Relaxed crystal structures

Ce2Ni5B4 (C2/m), relaxed in r2SCAN:
{"group": "C2/m", "cell": {"a": 9.652, "b": 5.097, "c": 6.604, "beta": 124.32}, "sites": [["Ce", "4i", 0.268, 0, 0.8472], ["Ni", "2a", 0, 0, 0], ["Ni", "8j", 0.0789, 0.2551, 0.3741], ["B", "4i", 0.2217, 0, 0.334], ["B", "4i", 0.4037, 0, 0.3571]]}

Lu2Ni21B6 (Fm-3m), relaxed in r2SCAN:
{"group": "Fm-3m", "cell": {"a": 10.539}, "sites": [["Lu", "8c", 0.25, 0.25, 0.25], ["Ni", "4a", 0, 0, 0], ["Ni", "32f", 0.3873, 0.3873, 0.3873], ["Ni", "48h", 0, 0.1686, 0.1686], ["B", "24e", 0.2706, 0, 0]]}
